Relaxed crystal structures

LiTiPd2 (Fm-3m), relaxed in PBEsol:
{"group": "Fm-3m", "cell": {"a": 6.083}, "sites": [["Ti", "4a", 0, 0, 0], ["Li", "4b", 0.5, 0.5, 0.5], ["Pd", "8c", 0.25, 0.25, 0.25]]}

TiPd3In2 (P-3m1), relaxed in r2SCAN:
{"group": "P-3m1", "cell": {"a": 4.536, "c": 5.641}, "sites": [["Ti", "1a", 0, 0, 0], ["In", "2d", "1/3", "2/3", 0.6643], ["Pd", "1b", 0, 0, 0.5], ["Pd", "2d", "1/3", "2/3", 0.1455]]}

Mg2TiPd3 (P-3m1), relaxed in PBEsol:
{"group": "P-3m1", "cell": {"a": 4.435, "c": 5.454}, "sites": [["Ti", "1a", 0, 0, 0], ["Mg", "2d", "1/3", "2/3", 0.6556], ["Pd", "1b", 0, 0, 0.5], ["Pd", "2d", "1/3", "2/3", 0.1448]]}

Ti2Pd3AgIn2 (Pn-3m), relaxed in r2SCAN:
{"group": "Pn-3m", "origin": 2, "cell": {"a": 6.446}, "sites": [["Ti", "4b", 0, 0, 0], ["In", "4c", 0.5, 0.5, 0.5], ["Ag", "2a", 0.25, 0.25, 0.25], ["Pd", "6d", 0.25, 0.75, 0.75]]}

Ti3Pd8In5 (Pm-3m), relaxed in r2SCAN:
{"group": "Pm-3m", "cell": {"a": 6.439}, "sites": [["In", "1a", 0, 0, 0], ["Ti", "3c", 0, 0.5, 0.5], ["In", "1b", 0.5, 0.5, 0.5], ["In", "3d", 0.5, 0, 0], ["Pd", "8g", 0.2569, 0.2569, 0.2569]]}
